Relaxed crystal structures

CrMn4Co10Ga5 (R-3m), relaxed in r2SCAN:
{"group": "R-3m", "cell": {"a": 4.022, "c": 49.328}, "sites": [["Cr", "3a", 0, 0, 0], ["Mn", "6c", 0, 0, 0.2013], ["Mn", "6c", 0, 0, 0.3998], ["Co", "6c", 0, 0, 0.0495], ["Co", "6c", 0, 0, 0.1509], ["Co", "6c", 0, 0, 0.2502], ["Co", "6c", 0, 0, 0.3497], ["Co", "6c", 0, 0, 0.4502], ["Ga", "3b", 0, 0, 0.5], ["Ga", "6c", 0, 0, 0.0997], ["Ga", "6c", 0, 0, 0.3002]]}

Ti2Co3Sn2 (P-4m2), relaxed in r2SCAN:
{"group": "P-4m2", "cell": {"a": 4.221, "c": 5.996}, "sites": [["Co", "1a", 0, 0, 0], ["Co", "1b", 0.5, 0.5, 0], ["Co", "1d", 0, 0, 0.5], ["Ti", "2g", 0, 0.5, 0.2543], ["Sn", "2g", 0, 0.5, 0.7372]]}

Fe4Co8Ga3Ge (Pm-3m), relaxed in r2SCAN:
{"group": "Pm-3m", "cell": {"a": 5.676}, "sites": [["Ge", "1a", 0, 0, 0], ["Ga", "3c", 0, 0.5, 0.5], ["Fe", "1b", 0.5, 0.5, 0.5], ["Fe", "3d", 0.5, 0, 0], ["Co", "8g", 0.2488, 0.2488, 0.2488]]}
